Relaxed structures: I4/mcm Ba3SiO5(112) on F-43m ZnS(110)

1 cell of Ba3SiO5(112) on 4 of ZnS(110), with [11-1] along [1-10]; the film is strained by +4.7% and −0.2% in the plane and −1.1% along its normal. The learned potential PET-MAD placed the film on the substrate, for up to three pairs of terminations. DFT then relaxed up to 6 Å on each side of the interface, with the rest of the substrate held and the rest of the film rigid, and the same atoms of each slab alone.

The interface (30 Ba, 50 O, 40 S, 10 Si and 40 Zn atoms), relaxed in r2SCAN+rVV10:
170
Lattice="7.595 0 0 0 10.7409 0 0 0 51.2" pbc="T T F"
S 3.796 4.121 6.9
S 7.593 4.121 6.9
S 3.796 9.491 6.9
S 7.593 9.491 6.9
Zn 1.896 3.067 7.465
Zn 5.693 3.067 7.465
Zn 1.896 8.438 7.465
Zn 5.693 8.438 7.465
Zn 0.002 5.366 8.84
Zn 3.799 5.366 8.84
Zn 0.002 10.737 8.84
Zn 3.799 10.737 8.84
S 1.9 1.343 8.941
S 5.697 1.343 8.941
S 1.9 6.714 8.941
S 5.697 6.714 8.941
Zn 1.9 2.696 10.848
Zn 5.697 2.696 10.848
S 0.001 4.047 10.798
S 3.799 4.047 10.798
Zn 1.9 8.066 10.848
Zn 5.697 8.066 10.848
S 0.001 9.418 10.798
S 3.799 9.418 10.798
Zn 0 0 12.718
Zn 3.798 0 12.718
S 1.899 1.343 12.718
S 5.696 1.343 12.718
Zn 0 5.37 12.718
Zn 3.798 5.37 12.718
S 1.899 6.713 12.718
S 5.696 6.713 12.718
Zn 1.899 2.685 14.617
Zn 5.696 2.685 14.617
S 0 4.028 14.617
S 3.798 4.028 14.617
Zn 1.899 8.056 14.617
Zn 5.696 8.056 14.617
S 0 9.398 14.617
S 3.798 9.398 14.617
Zn 0 0 16.516
Zn 3.798 0 16.516
S 1.899 1.343 16.516
S 5.696 1.343 16.516
Zn 0 5.37 16.516
Zn 3.798 5.37 16.516
S 1.899 6.713 16.516
S 5.696 6.713 16.516
Zn 1.899 2.685 18.414
Zn 5.696 2.685 18.414
S 0 4.028 18.414
S 3.798 4.028 18.414
Zn 1.899 8.056 18.414
Zn 5.696 8.056 18.414
S 0 9.398 18.414
S 3.798 9.398 18.414
Zn 0.002 0.029 20.282
Zn 3.77 0.042 20.258
S 5.689 1.367 20.317
Zn 3.804 5.371 20.298
S 1.889 6.686 20.304
S 5.719 6.689 20.285
S 1.882 1.401 20.353
Zn 0.006 5.312 20.395
S 3.761 9.318 22.064
Zn 5.754 2.707 22.246
S 3.81 4.037 22.239
Zn 5.722 8.041 22.179
S 0.015 9.411 22.185
Zn 1.867 2.749 22.304
Zn 1.832 7.971 22.256
S 7.585 4.098 22.412
Zn 3.865 0.267 23.503
Zn 3.731 5.864 23.626
Zn 0.107 0.354 23.723
S 5.738 1.325 24.111
S 5.603 6.912 24.123
S 2.033 1.385 24.219
S 1.806 6.784 24.208
Zn 7.43 5.49 24.445
Ba 4.328 3.349 26.172
O 7.274 5.391 26.335
Ba 7.493 8.328 26.439
O 0.138 0.09 27.277
Ba 2.911 10.692 27.293
O 5.288 1.449 27.412
O 4.756 5.523 27.473
O 5.407 9.546 27.496
Si 6.359 5.477 27.74
O 2.694 3.053 27.839
O 2.106 8.276 27.765
Si 6.202 0.188 27.878
Ba 2.12 5.648 28.161
O 6.879 6.842 28.503
O 6.77 4.206 28.66
O 6.369 0.276 29.506
Ba 0.736 2.254 29.477
Ba 4.566 8.168 29.629
Ba 4.544 2.772 29.778
Ba 0.736 8.991 29.811
O 2.978 0.177 29.859
O 2.078 4.235 30.876
O 2.092 6.882 30.865
Ba 7.095 5.521 31.019
O 4.412 5.56 31.142
Si 2.805 0.187 31.499
Si 2.814 5.552 31.524
O 6.565 8.236 31.513
O 6.66 2.857 31.577
O 1.195 0.185 31.799
Ba 6.157 0.187 32.028
O 3.535 1.509 32.156
O 3.537 9.602 32.152
O 2.686 5.558 33.166
Ba 1.099 2.872 33.388
Ba 4.896 3.578 33.386
Ba 4.897 7.537 33.389
Ba 1.099 8.241 33.385
O 7.108 5.558 33.607
O 6.255 1.509 34.618
O 6.258 9.603 34.62
Ba 3.635 0.187 34.747
O 1.003 0.189 34.974
Si 6.954 5.556 35.239
Si 6.984 0.187 35.278
O 3.173 2.87 35.259
O 3.17 8.243 35.26
O 5.34 5.556 35.543
Ba 2.707 5.557 35.772
O 0.087 4.232 35.897
O 0.085 6.88 35.901
O 6.831 0.188 36.91
Ba 1.447 2.166 37.133
Ba 5.244 2.87 37.13
Ba 5.244 8.242 37.133
Ba 1.446 8.948 37.13
O 3.658 0.187 37.352
O 2.808 4.233 38.364
O 2.805 6.879 38.362
Ba 0.185 5.557 38.491
O 5.148 5.559 38.719
Si 3.503 0.186 38.984
O 7.315 2.872 39.004
Si 3.534 5.557 39.023
O 7.318 8.241 39.003
O 1.887 0.173 39.273
Ba 6.819 0.216 39.473
O 4.206 1.51 39.67
O 4.215 9.605 39.663
O 3.378 5.564 40.669
Ba 1.771 2.906 40.771
Ba 5.603 7.52 40.776
Ba 1.778 8.399 40.883
Ba 5.586 3.511 41.043
O 0.025 5.342 41.043
O 7.054 1.492 41.907
O 7.079 9.577 41.864
Ba 4.305 0.203 42.378
O 1.714 0.236 42.52
Si 0.082 0.16 42.646
Si 0.084 5.582 42.666
O 3.547 2.744 42.876
O 4.29 8.304 42.915
O 0.88 6.978 42.998
O 6.111 5.722 43.135
Ba 3.407 5.784 43.227
O 0.934 4.36 43.331
O 7.213 0.089 44.197
Ba 6.475 8.288 44.158
Ba 1.646 2.261 44.304

The strained slab of I4/mcm Ba3SiO5(112) alone (30 Ba, 50 O and 10 Si atoms), relaxed in r2SCAN+rVV10:
90
Lattice="7.595 0 0 0 10.7409 0 0 0 32" pbc="T T F"
Ba 4.698 3.513 6.979
O 6.735 5.649 7.077
Ba 7.454 8.197 7.135
O 5.412 1.378 7.907
O 0.231 0.012 8.136
Ba 2.956 10.731 8.053
O 5.462 9.507 8.278
O 2.812 2.99 8.421
O 2.045 8.175 8.359
Si 6.258 0.168 8.598
Si 6.262 5.584 8.629
O 4.628 5.514 8.737
Ba 2.032 5.539 8.929
O 6.867 4.249 9.371
O 6.857 6.906 9.41
O 6.301 0.422 10.219
Ba 0.756 2.232 10.235
Ba 4.554 8.087 10.383
Ba 4.566 2.836 10.504
Ba 0.736 8.977 10.499
O 2.957 0.186 10.596
O 2.153 4.232 11.587
O 2.149 6.873 11.583
Ba 7.138 5.528 11.802
O 4.473 5.558 11.995
Si 2.795 0.191 12.239
O 6.685 2.875 12.308
Si 2.857 5.553 12.272
O 6.596 8.273 12.28
O 1.184 0.191 12.541
Ba 6.146 0.192 12.77
O 3.524 1.515 12.899
O 3.527 9.608 12.894
O 2.675 5.564 13.908
Ba 1.088 2.878 14.131
Ba 4.886 3.583 14.128
Ba 4.886 7.543 14.131
Ba 1.089 8.246 14.128
O 7.097 5.564 14.35
O 6.244 1.514 15.36
O 6.248 9.609 15.362
Ba 3.625 0.192 15.489
O 0.992 0.195 15.717
Si 6.974 0.192 16.021
O 3.162 2.876 16.001
Si 6.943 5.562 15.982
O 3.16 8.248 16.002
O 5.329 5.561 16.285
Ba 2.696 5.563 16.514
O 0.077 4.238 16.639
O 0.074 6.885 16.643
O 6.82 0.193 17.653
Ba 1.436 2.172 17.875
Ba 5.234 2.876 17.872
Ba 5.233 8.248 17.875
Ba 1.436 8.954 17.872
O 3.647 0.193 18.094
O 2.798 4.238 19.107
O 2.794 6.885 19.105
Ba 0.175 5.563 19.233
O 5.137 5.565 19.461
Si 3.493 0.191 19.726
O 7.305 2.878 19.746
O 7.307 8.246 19.746
Si 3.524 5.563 19.765
O 1.876 0.179 20.015
Ba 6.808 0.222 20.216
O 4.196 1.516 20.412
O 4.205 9.61 20.406
O 3.367 5.57 21.412
Ba 1.761 2.911 21.514
Ba 5.593 7.525 21.519
Ba 1.768 8.405 21.625
Ba 5.576 3.517 21.786
O 0.015 5.347 21.785
O 7.044 1.498 22.65
O 7.069 9.582 22.606
Ba 4.294 0.209 23.12
O 1.704 0.242 23.263
Si 0.071 0.165 23.388
Si 0.074 5.588 23.408
O 3.537 2.749 23.618
O 0.869 6.983 23.74
O 4.279 8.31 23.657
O 6.101 5.728 23.878
Ba 3.397 5.789 23.97
O 0.924 4.366 24.073
O 7.202 0.094 24.94
Ba 6.465 8.294 24.9
Ba 1.635 2.267 25.047
